Relaxed point defects in PbS (Cmcm)

Each is one defect in a periodic cell, named by the atoms that it adds and removes. Nearby atoms may have rearranged, and its site needn't be the most stable one. Unless it was free, the lattice is the bulk crystal's, which may come from another functional.

One interstitial B atom (BPb24S24, charge +2, atomic moments summing to 0.6 μB), loosely relaxed in r2SCAN+rVV10:
49
Lattice="0 -11.7336 0 -6.1959 -5.8668 8.5164 -6.1959 -5.8668 -8.5164" pbc="T T T"
Pb -6.2 -16.091 -7.533
S -6.161 -13.421 -7.406
Pb -4.08 -13.34 -5.361
Pb -6.207 -7.273 -5.356
S -4.148 -4.279 -5.427
S -8.274 -15.895 -5.307
Pb -8.27 -13.223 -5.267
S -6.164 -9.963 -5.324
Pb -4.204 -10.458 -3.347
S -8.26 -19.286 -3.204
Pb -6.221 -16.132 -3.202
S -6.156 -13.442 -3.209
Pb -8.257 -10.231 -3.223
S -3.685 -7.782 -3.056
B -2.068 -8.337 -2.273
S -2.069 -9.899 -1.301
Pb -10.34 -19.171 -1.081
S -8.262 -15.936 -1.113
Pb -8.258 -13.252 -1.102
Pb -4.18 -13.274 -1.132
S -10.352 -10.105 -1.144
S -6.167 -10.128 -1.147
Pb -6.196 -7.461 -1.086
S -4.085 -4.205 -1.099
Pb -2.071 -6.651 -0.389
S -8.26 -19.358 0.929
Pb -10.333 -16.166 1.018
Pb -6.175 -16.181 1.015
S -10.371 -13.465 1.009
S -6.136 -13.48 1.016
Pb -8.269 -10.326 0.994
Pb -4.134 -10.248 0.996
S -4.157 -7.573 1.115
S -2.075 -13.014 1.243
Pb -2.042 -4.003 1.21
Pb -8.255 -13.305 2.989
S -8.255 -16.006 3.082
S -6.181 -10.149 3.092
Pb -4.148 -13.166 3.169
Pb -6.26 -7.478 3.152
S -4.16 -4.129 3.184
Pb -6.105 -16.331 5.183
S -8.256 -19.333 5.282
Pb -8.26 -10.295 5.254
Pb -4.107 -10.25 5.308
S -4.163 -7.548 5.314
S -6.638 -13.636 5.476
S -6.261 -10.053 7.441
Pb -6.164 -7.391 7.385

One interstitial Cl atom (ClPb24S24, charge -1), relaxed in r2SCAN+rVV10:
49
Lattice="0 -11.7336 0 -6.1959 -5.8668 8.5164 -6.1959 -5.8668 -8.5164" pbc="T T T"
Pb -5.951 -16.241 -7.34
S -5.929 -13.574 -7.251
S -6.481 -10.247 -5.639
S -8.19 -15.929 -5.362
Pb -6.407 -7.532 -5.445
Pb -8.1 -13.207 -5.301
S -4.018 -4.253 -5.273
S -4.611 -8.269 -3.591
Pb -8.233 -10.268 -3.255
S -8.299 -19.318 -3.212
S -6.233 -13.357 -3.205
Pb -4.003 -10.729 -3.18
Pb -6.064 -16.028 -3.111
Cl -3.319 -6.038 -2.311
Pb -6.004 -7.443 -1.289
S -2 -10.149 -1.158
Pb -10.147 -19.151 -1.052
S -8.29 -15.929 -1.113
Pb -8.335 -13.243 -1.06
S -10.283 -10.091 -1.077
S -6.223 -10.094 -1.093
S -4.433 -15.442 -0.955
Pb -4.36 -12.915 -0.772
Pb -1.581 -7.492 -0.836
Pb -2.278 -4.402 0.846
S -2.18 -13.417 0.946
S -8.152 -19.306 1.044
Pb -6.278 -16.012 1.043
Pb -8.067 -10.297 1.035
S -4.023 -7.435 0.974
Pb -10.427 -16.147 1.083
S -10.338 -13.469 1.094
Pb -3.921 -10.09 1.072
S -6.372 -13.28 1.22
S -6.006 -9.959 3.02
Pb -6.014 -7.249 3.083
S -4.135 -4.14 3.094
Pb -10.092 -19.186 3.157
S -8.295 -15.98 3.219
Pb -4.235 -13.191 3.201
Pb -8.604 -13.289 3.43
Pb -7.864 -9.979 5.137
S -8.106 -19.039 5.339
Pb -6.174 -16.105 5.262
S -6.154 -13.404 5.309
Pb -4.007 -10.224 5.306
S -4.097 -7.541 5.297
S -6.138 -10.037 7.431
Pb -6.257 -7.317 7.455

One interstitial Cl atom (ClPb24S24, charge +1), loosely relaxed in r2SCAN+rVV10:
49
Lattice="0 -11.7336 0 -6.1959 -5.8668 8.5164 -6.1959 -5.8668 -8.5164" pbc="T T T"
Pb -6.163 -16.383 -7.621
Cl -6.19 -13.674 -7.52
S -6.252 -11.208 -6.063
S -8.236 -16.049 -5.416
Pb -6.263 -7.112 -5.443
S -4.172 -4.266 -5.406
Pb -8.389 -13.326 -5.261
Pb -4.007 -13.298 -5.261
S -6.101 -9.666 -4.734
Pb -6.197 -16.12 -3.265
S -6.2 -13.427 -3.171
S -8.314 -19.319 -3.143
Pb -8.292 -10.299 -3.103
Pb -3.979 -10.324 -3.079
S -4.069 -7.605 -3.136
Pb -10.278 -19.096 -1.221
S -8.231 -15.963 -1.173
Pb -2.115 -7.352 -1.214
S -4.219 -4.21 -1.2
Pb -8.236 -13.282 -1.104
Pb -4.196 -13.273 -1.103
S -6.199 -10.076 -1.051
S -10.35 -10.044 -1.071
Pb -6.194 -7.392 -1.099
S -1.992 -10.04 -1.036
Pb -2.234 -4.45 0.848
Pb -10.186 -16.13 0.906
S -8.274 -19.292 1.045
Pb -6.192 -16.162 1.019
Pb -8.257 -10.263 1.03
Pb -4.108 -10.275 1.049
S -4.124 -7.58 1.041
S -6.2 -13.485 1.052
S -1.995 -13.493 1.084
S -10.404 -13.431 1.101
Pb -8.307 -13.293 3.141
Pb -4.121 -13.323 3.139
S -6.203 -10.065 3.149
Pb -6.197 -7.384 3.108
S -4.095 -4.273 3.147
S -8.278 -15.984 3.168
Pb -8.265 -10.3 5.213
Pb -4.137 -10.316 5.217
S -8.264 -19.343 5.322
Pb -6.165 -16.158 5.257
S -6.19 -13.477 5.278
S -4.124 -7.612 5.318
S -6.195 -10.16 7.342
Pb -6.203 -7.517 7.371

One interstitial Cl atom (ClPb24S24, charge +3), relaxed in r2SCAN+rVV10:
49
Lattice="0 -11.7336 0 -6.1959 -5.8668 8.5164 -6.1959 -5.8668 -8.5164" pbc="T T T"
Pb -6.279 -16.196 -7.352
S -6.212 -13.503 -7.347
Pb -8.296 -13.306 -5.311
Pb -4.21 -13.343 -5.301
S -6.219 -10.12 -5.254
Pb -6.271 -7.451 -5.261
S -8.323 -15.991 -5.248
S -4.128 -4.31 -5.217
Pb -6.24 -16.17 -3.155
Pb -8.316 -10.387 -3.16
S -8.272 -19.403 -3.086
S -6.242 -13.455 -3.096
S -4.215 -7.645 -3.066
Pb -4.308 -10.342 -3.046
Pb -8.432 -13.446 -1.167
Pb -3.982 -13.349 -1.173
Pb -6.351 -7.448 -1.051
Pb -10.419 -19.168 -0.986
S -10.364 -10.142 -0.998
S -2.13 -10.136 -0.96
S -6.244 -10.049 -1.02
Pb -2.109 -7.429 -0.968
S -8.214 -16.045 -0.931
S -4.206 -4.244 -0.922
S -6.259 -12.628 0.41
Pb -6.033 -16.589 1.028
Pb -10.412 -16.176 1.076
Pb -8.367 -10.276 1.109
Pb -4.159 -10.267 1.107
S -8.292 -19.324 1.182
S -10.251 -13.472 1.187
S -2.179 -13.454 1.157
S -4.176 -7.561 1.152
Pb -2.095 -4.419 1.168
S -6.322 -14.018 1.819
Pb -6.222 -7.512 3.235
S -6.229 -10.188 3.291
S -4.147 -4.29 3.319
Cl -8.351 -15.987 3.352
Pb -4.054 -13.308 3.428
Pb -8.544 -13.097 3.466
S -8.179 -19.304 5.408
Pb -4.185 -10.338 5.374
Pb -8.184 -10.245 5.403
S -4.211 -7.62 5.403
Pb -6.166 -16.165 5.491
S -6.256 -13.482 5.465
S -6.203 -10.091 7.575
Pb -6.215 -7.396 7.583

One interstitial Cl atom (ClPb24S24, atomic moments summing to 0.7 μB), loosely relaxed in r2SCAN+rVV10:
49
Lattice="0 -11.7336 0 -6.1959 -5.8668 8.5164 -6.1959 -5.8668 -8.5164" pbc="T T T"
Pb -5.989 -16.114 -7.441
S -5.981 -13.452 -7.304
S -6.341 -10.005 -5.527
Pb -6.467 -7.214 -5.477
S -8.194 -15.891 -5.341
Pb -3.961 -13.305 -5.349
Pb -8.169 -13.203 -5.283
S -4.033 -4.232 -5.336
S -4.708 -8.456 -3.872
Pb -8.178 -10.237 -3.257
S -8.287 -19.28 -3.231
S -6.162 -13.336 -3.214
Pb -6.08 -16.007 -3.124
Pb -3.854 -10.781 -3.06
Cl -3.626 -6.396 -2.559
Pb -6.15 -7.498 -1.17
Pb -10.207 -19.099 -1.082
S -8.237 -15.909 -1.102
Pb -8.28 -13.214 -1.058
S -6.161 -10.153 -1.093
S -10.25 -10.042 -1.084
S -2.006 -10.02 -1.099
S -4.192 -15.6 -1.046
Pb -4.277 -13.055 -0.805
Pb -1.708 -7.338 -0.815
S -8.136 -19.316 1.01
Pb -6.174 -16.1 1.017
S -10.315 -13.437 1.035
S -2.147 -13.367 0.995
S -4.054 -7.467 1.03
Pb -2.156 -4.327 1.01
Pb -10.355 -16.116 1.073
Pb -8.104 -10.299 1.067
Pb -3.998 -10.123 1.117
S -6.306 -13.384 1.164
S -6.107 -10.003 3.134
S -4.125 -4.129 3.143
S -8.199 -16.071 3.16
Pb -4.28 -13.182 3.238
Pb -6.101 -7.299 3.159
Pb -8.532 -13.398 3.267
S -8.125 -19.104 5.347
Pb -6.111 -16.07 5.306
S -6.177 -13.388 5.347
Pb -4.034 -10.204 5.329
Pb -8.051 -10.067 5.274
S -4.085 -7.523 5.32
S -6.144 -10.031 7.449
Pb -6.202 -7.333 7.436

One interstitial Cl atom (ClPb24S24, charge +2, atomic moments summing to 0.7 μB), loosely relaxed in r2SCAN+rVV10:
49
Lattice="0 -11.7336 0 -6.1959 -5.8668 8.5164 -6.1959 -5.8668 -8.5164" pbc="T T T"
Pb -6.189 -16.352 -7.609
Cl -6.165 -13.646 -7.555
S -6.173 -11.148 -6.122
S -8.22 -15.958 -5.408
Pb -6.269 -7.104 -5.435
S -4.172 -4.262 -5.379
Pb -8.395 -13.274 -5.254
Pb -3.988 -13.299 -5.251
S -6.12 -9.685 -4.752
Pb -6.188 -16.086 -3.284
S -8.286 -19.341 -3.169
S -6.197 -13.402 -3.162
S -4.094 -7.63 -3.151
Pb -8.334 -10.308 -3.062
Pb -3.98 -10.345 -3.048
Pb -10.277 -19.119 -1.226
S -8.223 -15.968 -1.15
Pb -2.122 -7.36 -1.227
S -4.209 -4.215 -1.185
Pb -8.215 -13.274 -1.096
Pb -4.197 -13.268 -1.078
S -10.367 -10.08 -1.084
Pb -6.191 -7.397 -1.112
S -6.206 -10.088 -1.039
S -1.992 -10.051 -1.039
Pb -2.263 -4.429 0.838
Pb -10.149 -16.125 0.851
S -8.295 -19.305 1.049
Pb -6.196 -16.176 1.038
S -10.41 -13.484 1.113
S -6.205 -13.496 1.059
S -1.998 -13.487 1.071
Pb -8.242 -10.265 1.051
Pb -4.118 -10.26 1.051
S -4.104 -7.562 1.059
S -8.333 -16.017 3.135
Pb -8.303 -13.318 3.149
Pb -4.143 -13.326 3.131
S -6.2 -10.078 3.148
Pb -6.205 -7.389 3.117
S -4.077 -4.278 3.15
Pb -8.255 -10.3 5.218
Pb -4.162 -10.31 5.203
S -8.259 -19.344 5.329
Pb -6.174 -16.173 5.264
S -6.192 -13.496 5.267
S -4.115 -7.612 5.3
S -6.187 -10.169 7.353
Pb -6.201 -7.515 7.383

One interstitial N atom (NPb24S24, charge -3), loosely relaxed in r2SCAN+rVV10:
49
Lattice="0 -11.7336 0 -6.1959 -5.8668 8.5164 -6.1959 -5.8668 -8.5164" pbc="T T T"
Pb -6.154 -16.094 -7.355
S -6.152 -13.418 -7.396
S -6.245 -10.06 -5.393
Pb -6.281 -7.388 -5.388
S -8.269 -15.909 -5.326
Pb -8.249 -13.237 -5.334
Pb -4.13 -13.133 -5.29
S -4.1 -4.101 -5.221
S -8.262 -19.334 -3.181
Pb -6.142 -16.122 -3.198
S -6.238 -13.39 -3.169
Pb -8.262 -10.273 -3.189
Pb -3.885 -10.078 -3.239
S -4.545 -7.272 -3.19
Pb -2.051 -7.507 -1.441
S -8.267 -15.947 -1.084
Pb -8.269 -13.275 -1.05
Pb -4.152 -13.162 -1.062
S -4.135 -4.12 -1.15
Pb -10.236 -19.114 -0.98
S -10.271 -10.056 -0.994
S -6.236 -10.064 -1.02
Pb -6.261 -7.392 -0.994
S -2.005 -10.187 -0.687
S -2.093 -13.534 0.939
Pb -10.383 -16.157 0.959
Pb -6.174 -16.148 0.985
Pb -2.058 -4.481 0.984
S -10.363 -13.473 1.057
S -6.178 -13.474 1.087
Pb -8.266 -10.351 1.12
Pb -4.148 -10.218 1.128
S -4.157 -7.552 1.088
S -8.239 -19.41 1.236
S -8.315 -16.218 2.772
Pb -4.077 -13.269 3.133
S -4.115 -4.205 3.136
Pb -6.195 -7.275 3.224
S -6.204 -9.98 3.266
Pb -8.284 -13.406 3.4
N -8.261 -14.67 5.231
Pb -4.187 -10.259 5.308
Pb -8.26 -10.212 5.299
S -8.256 -19.229 5.358
Pb -6.434 -15.935 5.356
S -5.777 -13.137 5.4
S -4.095 -7.521 5.36
S -6.218 -9.962 7.343
Pb -6.168 -7.275 7.446

One interstitial N atom (NPb24S24, charge -1), loosely relaxed in r2SCAN+rVV10:
49
Lattice="0 -11.7336 0 -6.1959 -5.8668 8.5164 -6.1959 -5.8668 -8.5164" pbc="T T T"
N -6.209 -13.969 -8.18
Pb -6.184 -16.155 -7.5
S -6.152 -12.742 -7.007
S -8.208 -15.795 -5.41
S -6.215 -9.976 -5.4
S -4.193 -4.05 -5.381
Pb -6.179 -7.285 -5.305
Pb -8.329 -13.126 -5.197
Pb -4.044 -13.115 -5.186
S -8.259 -19.24 -3.194
Pb -6.211 -16.024 -3.2
Pb -8.2 -10.166 -3.171
Pb -4.156 -10.21 -3.171
S -4.154 -7.538 -3.221
S -6.207 -13.354 -3.134
S -10.277 -10.174 -1.161
S -2.128 -10.181 -1.163
S -8.269 -15.885 -1.095
S -6.201 -9.997 -1.05
S -4.15 -4.174 -1.112
Pb -10.511 -19.215 -0.998
Pb -8.283 -13.184 -1.03
Pb -4.095 -13.218 -1.012
Pb -1.874 -7.502 -1.019
Pb -6.179 -7.32 -1.05
Pb -10.365 -16.117 1.047
Pb -2.053 -4.418 1.049
S -8.28 -19.269 1.093
Pb -6.215 -16.107 1.079
S -10.315 -13.368 1.093
S -6.194 -13.44 1.074
S -2.072 -13.42 1.077
Pb -8.288 -10.205 1.096
Pb -4.092 -10.223 1.1
S -4.105 -7.548 1.08
S -8.264 -15.934 3.176
Pb -8.274 -13.252 3.192
Pb -4.099 -13.258 3.204
S -6.198 -10.086 3.179
Pb -6.197 -7.421 3.196
S -4.136 -4.212 3.174
Pb -6.181 -16.204 5.292
S -6.182 -13.517 5.267
S -8.188 -19.339 5.423
Pb -8.309 -10.28 5.352
Pb -4.115 -10.274 5.365
S -4.172 -7.595 5.411
S -6.202 -10.095 7.407
Pb -6.212 -7.377 7.509

One interstitial N atom (NPb24S24, charge +1, atomic moments summing to 1.3 μB), loosely relaxed in r2SCAN+rVV10:
49
Lattice="0 -11.7336 0 -6.1959 -5.8668 8.5164 -6.1959 -5.8668 -8.5164" pbc="T T T"
Pb -6.323 -16.256 -7.489
N -6.86 -13.924 -7.547
S -5.767 -12.811 -7.345
S -4.233 -4.121 -5.385
S -8.314 -16.01 -5.323
Pb -8.395 -13.348 -5.288
S -6.23 -10.033 -5.317
Pb -6.166 -7.365 -5.312
Pb -3.941 -13.227 -5.123
S -8.243 -19.328 -3.2
Pb -6.205 -16.108 -3.199
S -6.2 -13.42 -3.186
Pb -8.227 -10.288 -3.246
Pb -4.192 -10.264 -3.197
S -4.141 -7.576 -3.169
Pb -10.183 -19.076 -1.234
S -8.27 -15.896 -1.073
Pb -8.216 -13.211 -1.074
S -2.138 -10.168 -1.107
S -6.234 -10.067 -1.08
Pb -2.143 -7.493 -1.076
S -4.14 -4.214 -1.064
Pb -4.145 -13.267 -1.033
S -10.414 -9.987 -1.005
Pb -6.193 -7.384 -1.045
Pb -10.217 -16.004 1.045
S -8.276 -19.266 1.091
Pb -6.204 -16.139 1.068
S -6.205 -13.448 1.089
S -2.059 -13.435 1.092
S -10.328 -13.344 1.1
Pb -4.235 -10.324 1.066
Pb -8.355 -10.224 1.057
S -4.178 -7.628 1.08
Pb -2.085 -4.392 1.08
S -8.265 -15.925 3.196
Pb -4.135 -13.272 3.192
Pb -8.219 -13.239 3.216
S -6.234 -10.083 3.206
Pb -6.206 -7.399 3.177
S -4.14 -4.221 3.183
Pb -6.2 -16.146 5.333
Pb -4.186 -10.258 5.313
S -4.127 -7.568 5.324
S -8.22 -19.353 5.401
S -6.204 -13.454 5.369
Pb -8.273 -10.321 5.365
S -6.22 -10.082 7.438
Pb -6.202 -7.425 7.485

One interstitial N atom (NPb24S24, charge +3), loosely relaxed in r2SCAN+rVV10:
49
Lattice="0 -11.7336 0 -6.1959 -5.8668 8.5164 -6.1959 -5.8668 -8.5164" pbc="T T T"
S -6.247 -13.374 -7.494
Pb -6.206 -16.052 -7.397
S -4.2 -4.21 -5.429
S -8.302 -15.927 -5.338
Pb -8.313 -13.24 -5.304
Pb -4.228 -13.222 -5.324
S -6.135 -9.995 -5.306
Pb -6.185 -7.265 -5.252
Pb -4.158 -10.147 -3.27
S -8.28 -19.274 -3.199
Pb -6.235 -16.108 -3.175
S -6.205 -13.423 -3.199
Pb -8.183 -10.229 -3.184
S -4.098 -7.466 -3.159
S -1.811 -9.52 -1.406
S -10.392 -10.133 -1.204
S -8.295 -15.943 -1.102
Pb -8.275 -13.254 -1.122
Pb -4.215 -13.198 -1.115
S -6.207 -10.043 -1.101
Pb -6.279 -7.349 -1.079
S -4.14 -4.159 -1.069
Pb -10.328 -19.192 -0.991
Pb -2.388 -6.818 -0.776
S -8.357 -19.364 0.988
S -6.208 -13.414 1.039
Pb -8.341 -10.356 0.957
Pb -10.28 -16.122 1.07
Pb -6.203 -16.1 1.07
S -10.315 -13.401 1.076
S -2.09 -13.272 1.145
Pb -4.257 -10.273 1.111
S -4.213 -7.593 1.108
Pb -1.97 -4.184 1.174
Pb -8.344 -13.286 3.091
S -6.217 -10.265 3.066
Pb -6.359 -7.613 3.095
S -8.246 -15.953 3.183
Pb -4.085 -13.181 3.159
S -4.144 -4.124 3.175
Pb -5.827 -16.776 5.07
S -8.304 -19.266 5.275
Pb -8.379 -10.188 5.302
S -4.179 -7.651 5.288
Pb -4.095 -10.319 5.379
S -6.548 -13.331 5.597
N -6.942 -14.867 5.95
S -6.263 -10.099 7.436
Pb -6.226 -7.448 7.476

One interstitial N atom (NPb24S24, charge -2, atomic moments summing to 0.7 μB), loosely relaxed in r2SCAN+rVV10:
49
Lattice="0 -11.7336 0 -6.1959 -5.8668 8.5164 -6.1959 -5.8668 -8.5164" pbc="T T T"
Pb -6.184 -16.053 -7.411
S -6.196 -13.382 -7.413
Pb -8.258 -13.227 -5.361
S -6.233 -10.051 -5.352
Pb -6.248 -7.378 -5.364
S -8.264 -15.897 -5.301
Pb -4.143 -13.187 -5.302
S -4.142 -4.16 -5.233
Pb -3.937 -10.076 -3.337
Pb -6.174 -16.123 -3.185
Pb -8.257 -10.269 -3.198
S -8.253 -19.326 -3.147
S -6.22 -13.403 -3.11
S -4.472 -7.308 -3.089
Pb -2.068 -7.509 -1.531
Pb -4.142 -13.156 -1.074
S -4.143 -4.11 -1.082
Pb -10.233 -19.098 -0.982
S -8.253 -15.951 -1.029
Pb -8.254 -13.28 -1.049
S -6.223 -10.091 -0.99
S -10.288 -10.048 -0.98
Pb -6.276 -7.416 -0.999
S -2.051 -10.126 -0.884
Pb -10.352 -16.165 1.012
Pb -6.198 -16.178 1.03
S -2.075 -13.489 1.026
Pb -8.284 -10.322 1.049
Pb -2.06 -4.447 0.972
Pb -4.15 -10.189 1.091
S -4.119 -7.521 1.103
S -10.272 -13.489 1.2
S -6.26 -13.51 1.238
S -8.242 -19.413 1.281
S -8.323 -16.512 2.883
Pb -4.089 -13.25 3.149
Pb -8.27 -13.036 3.247
Pb -6.188 -7.321 3.217
S -4.109 -4.192 3.185
S -6.191 -10.026 3.288
N -8.23 -14.78 4.65
Pb -6.34 -15.928 5.232
Pb -8.284 -10.175 5.334
Pb -4.182 -10.246 5.316
S -8.258 -19.223 5.439
S -4.095 -7.529 5.418
S -5.833 -13.183 5.475
S -6.22 -9.961 7.407
Pb -6.167 -7.276 7.448

One interstitial N atom (NPb24S24, atomic moments summing to 0.7 μB), loosely relaxed in r2SCAN+rVV10:
49
Lattice="0 -11.7336 0 -6.1959 -5.8668 8.5164 -6.1959 -5.8668 -8.5164" pbc="T T T"
N -6.228 -13.914 -8.129
Pb -6.158 -16.17 -7.498
S -6.203 -12.751 -6.984
S -8.213 -15.824 -5.399
S -6.226 -9.984 -5.351
S -4.186 -4.064 -5.373
Pb -6.166 -7.298 -5.319
Pb -8.406 -13.181 -5.139
Pb -4.021 -13.139 -5.137
S -8.273 -19.244 -3.166
Pb -6.195 -16.046 -3.202
Pb -8.196 -10.186 -3.193
Pb -4.158 -10.204 -3.16
S -4.142 -7.529 -3.213
S -6.207 -13.368 -3.133
Pb -10.41 -19.218 -1.108
S -8.276 -15.89 -1.093
S -10.309 -10.149 -1.129
S -2.096 -10.12 -1.136
S -6.203 -9.999 -1.055
Pb -1.917 -7.442 -1.095
S -4.14 -4.173 -1.104
Pb -8.254 -13.197 -1.016
Pb -4.117 -13.223 -1.015
Pb -6.181 -7.323 -1.043
Pb -10.321 -16.125 1.035
S -8.305 -19.263 1.076
Pb -6.197 -16.114 1.071
S -10.33 -13.424 1.096
S -6.194 -13.439 1.072
S -2.057 -13.41 1.073
Pb -8.269 -10.205 1.098
Pb -4.091 -10.215 1.084
S -4.086 -7.535 1.088
Pb -2.069 -4.411 1.05
S -8.271 -15.939 3.169
Pb -8.267 -13.254 3.189
Pb -4.109 -13.259 3.179
S -6.201 -10.07 3.173
Pb -6.2 -7.407 3.172
S -4.13 -4.21 3.172
Pb -6.19 -16.203 5.292
S -6.186 -13.505 5.264
Pb -8.294 -10.274 5.343
S -8.192 -19.326 5.412
Pb -4.137 -10.273 5.354
S -4.169 -7.582 5.381
S -6.206 -10.091 7.406
Pb -6.222 -7.385 7.53

One interstitial N atom (NPb24S24, charge +2, atomic moments summing to 0.7 μB), loosely relaxed in r2SCAN+rVV10:
49
Lattice="0 -11.7336 0 -6.1959 -5.8668 8.5164 -6.1959 -5.8668 -8.5164" pbc="T T T"
S -6.248 -13.367 -7.462
Pb -6.225 -16.045 -7.444
S -4.202 -4.183 -5.413
S -8.324 -15.926 -5.34
Pb -8.314 -13.246 -5.302
Pb -4.22 -13.213 -5.326
S -6.16 -9.979 -5.318
Pb -6.181 -7.268 -5.279
S -8.28 -19.274 -3.205
Pb -6.232 -16.11 -3.193
S -6.218 -13.427 -3.204
Pb -8.174 -10.222 -3.184
Pb -4.107 -10.143 -3.249
S -4.13 -7.46 -3.171
S -1.813 -9.542 -1.389
S -10.382 -10.117 -1.176
S -8.286 -15.947 -1.09
Pb -8.29 -13.261 -1.113
Pb -4.212 -13.205 -1.105
S -6.214 -10.049 -1.09
Pb -6.286 -7.361 -1.077
S -4.153 -4.166 -1.091
Pb -10.355 -19.168 -1.016
Pb -2.352 -6.856 -0.815
S -8.335 -19.377 1.031
S -6.18 -13.413 1.035
Pb -8.358 -10.353 0.965
Pb -10.276 -16.132 1.077
Pb -6.198 -16.096 1.059
S -10.345 -13.426 1.054
S -2.128 -13.279 1.128
Pb -4.251 -10.258 1.11
S -4.204 -7.586 1.092
Pb -1.97 -4.196 1.173
Pb -8.32 -13.26 3.114
S -6.197 -10.253 3.079
Pb -6.376 -7.597 3.08
S -8.252 -15.941 3.156
Pb -4.103 -13.18 3.178
S -4.154 -4.12 3.194
Pb -5.85 -16.771 5.083
S -8.284 -19.272 5.281
Pb -8.38 -10.193 5.29
S -4.157 -7.653 5.321
Pb -4.105 -10.311 5.371
S -6.512 -13.342 5.598
N -6.925 -14.906 5.935
S -6.271 -10.095 7.44
Pb -6.215 -7.444 7.493

One interstitial Al atom (AlPb24S24, charge +3), relaxed in r2SCAN+rVV10:
49
Lattice="0 -11.7336 0 -6.1959 -5.8668 8.5164 -6.1959 -5.8668 -8.5164" pbc="T T T"
Pb -6.179 -16.095 -7.437
S -6.163 -13.406 -7.393
S -6.227 -10.008 -5.354
S -4.156 -4.226 -5.367
S -8.264 -15.89 -5.332
Pb -4.068 -13.283 -5.315
Pb -8.264 -13.192 -5.255
Pb -6.179 -7.314 -5.322
S -8.259 -19.22 -3.18
Pb -6.237 -16.09 -3.195
S -6.176 -13.382 -3.181
Pb -4.598 -10.543 -3.223
Pb -8.261 -10.151 -3.204
S -3.99 -7.666 -3.17
S -2.074 -9.99 -1.244
Pb -10.341 -19.079 -1.053
S -8.263 -15.881 -1.081
Pb -4.093 -13.289 -1.079
Pb -8.254 -13.188 -1.13
S -10.292 -10.039 -1.068
S -6.231 -10.034 -1.07
Pb -6.193 -7.347 -1.051
S -4.132 -4.235 -1.033
Pb -2.072 -7.16 -0.622
S -8.265 -19.234 1.02
Pb -10.368 -16.097 1.027
Pb -6.163 -16.121 1.042
S -10.366 -13.413 1.025
S -6.159 -13.438 1.025
Pb -8.269 -10.161 1.033
S -2.058 -13.322 1.138
Pb -4.152 -10.254 1.073
S -4.155 -7.564 1.127
Pb -2.061 -4.256 1.089
Pb -8.258 -13.046 2.767
S -6.182 -10.115 3.141
Pb -4.141 -13.191 3.191
Pb -6.245 -7.445 3.21
S -4.105 -4.15 3.162
S -8.258 -15.812 3.381
S -8.26 -19.397 5.325
Pb -5.732 -16.41 5.307
Al -8.26 -14.698 5.344
S -6.331 -13.542 5.341
Pb -8.267 -10.357 5.313
Pb -4.085 -10.234 5.323
S -4.147 -7.518 5.327
Pb -6.248 -7.406 7.439
S -6.201 -10.094 7.471

One interstitial Al atom (AlPb24S24, charge +1), loosely relaxed in r2SCAN+rVV10:
49
Lattice="0 -11.7336 0 -6.1959 -5.8668 8.5164 -6.1959 -5.8668 -8.5164" pbc="T T T"
Pb -6.32 -16.107 -7.556
S -6.302 -13.385 -7.607
S -8.303 -15.866 -5.334
Pb -8.32 -13.175 -5.316
S -6.272 -10.046 -5.335
Pb -6.239 -7.302 -5.279
Pb -4.943 -13.786 -5.229
Pb -4.392 -10.41 -3.237
Pb -8.301 -10.209 -3.155
S -4.179 -7.676 -3.225
S -8.259 -19.237 -3.141
Pb -6.295 -15.932 -3.106
S -6.344 -13.144 -2.874
Pb -2.11 -7.368 -1.206
Pb -10.388 -19.077 -1.085
S -2.063 -10.058 -1.111
S -6.181 -9.98 -1.101
Pb -6.198 -7.318 -1.125
S -4.113 -4.098 -1.149
S -8.258 -15.888 -1.038
S -10.316 -10.017 -1.007
Pb -8.311 -13.184 -0.867
Pb -4.178 -13.159 -0.949
Pb -6.149 -16.099 1.021
Pb -4.087 -10.226 1.049
S -4.058 -7.528 1.049
Pb -2.099 -4.341 1.015
Pb -10.49 -16.203 1.077
S -6.196 -13.4 1.119
S -2.045 -13.383 1.082
Pb -8.18 -10.17 1.109
S -10.391 -13.522 1.171
S -8.22 -19.17 1.255
S -8.179 -16.074 3.138
S -10.07 -10.547 3.106
Al -8.865 -18.21 3.244
Pb -4.155 -13.233 3.205
Pb -8.471 -13.141 3.219
S -6.106 -10.045 3.2
Pb -5.819 -7.389 3.217
S -4.118 -4.188 3.174
S -8.204 -19.167 5.244
Pb -8.233 -10.161 5.242
S -6.152 -13.405 5.342
Pb -6.141 -16.09 5.372
Pb -4.096 -10.269 5.362
S -4.051 -7.558 5.394
S -6.182 -10.009 7.449
Pb -6.133 -7.348 7.53

One interstitial Al atom (AlPb24S24, charge +2, atomic moments summing to 0.5 μB), loosely relaxed in r2SCAN+rVV10:
49
Lattice="0 -11.7336 0 -6.1959 -5.8668 8.5164 -6.1959 -5.8668 -8.5164" pbc="T T T"
S -6.232 -13.448 -7.49
Pb -6.14 -16.118 -7.397
S -8.281 -15.919 -5.367
Pb -4.231 -13.239 -5.394
S -6.294 -10.013 -5.373
Pb -6.258 -7.302 -5.35
Pb -8.253 -13.22 -5.344
S -4.168 -4.194 -5.312
S -8.29 -19.305 -3.182
Pb -6.218 -16.073 -3.195
S -6.232 -13.385 -3.172
Pb -8.26 -10.252 -3.192
Pb -4.619 -10.197 -3.212
S -4.209 -7.564 -3.188
S -2.11 -10.216 -1.22
Pb -2.093 -7.47 -1.135
S -4.141 -4.193 -1.119
Pb -10.25 -19.035 -0.998
S -8.289 -15.918 -1.05
Pb -8.264 -13.221 -1.025
Pb -4.222 -13.227 -1.002
S -6.278 -10.049 -1.048
Pb -6.27 -7.341 -1.048
S -10.243 -10.02 -0.92
Pb -2.077 -4.398 0.911
Pb -10.424 -16.107 0.994
Pb -6.161 -16.14 0.979
S -2.074 -13.431 1.034
S -8.271 -19.286 1.12
S -6.237 -13.471 1.135
S -10.345 -13.441 1.105
Pb -4.162 -10.243 1.132
S -4.151 -7.577 1.062
Pb -8.245 -10.237 1.194
S -4.044 -4.217 3.018
Pb -4.055 -13.226 3.112
S -6.188 -10.01 3.23
Pb -6.058 -7.312 3.168
S -8.314 -16.077 3.257
Pb -8.266 -13.338 3.268
Al -7.978 -17.047 5.277
Pb -5.52 -15.868 5.316
Pb -8.175 -10.377 5.3
Pb -4.085 -10.22 5.307
S -4.11 -7.509 5.339
S -8.35 -19.229 5.367
S -6.233 -13.256 5.36
S -6.201 -10.022 7.373
Pb -6.104 -7.331 7.489
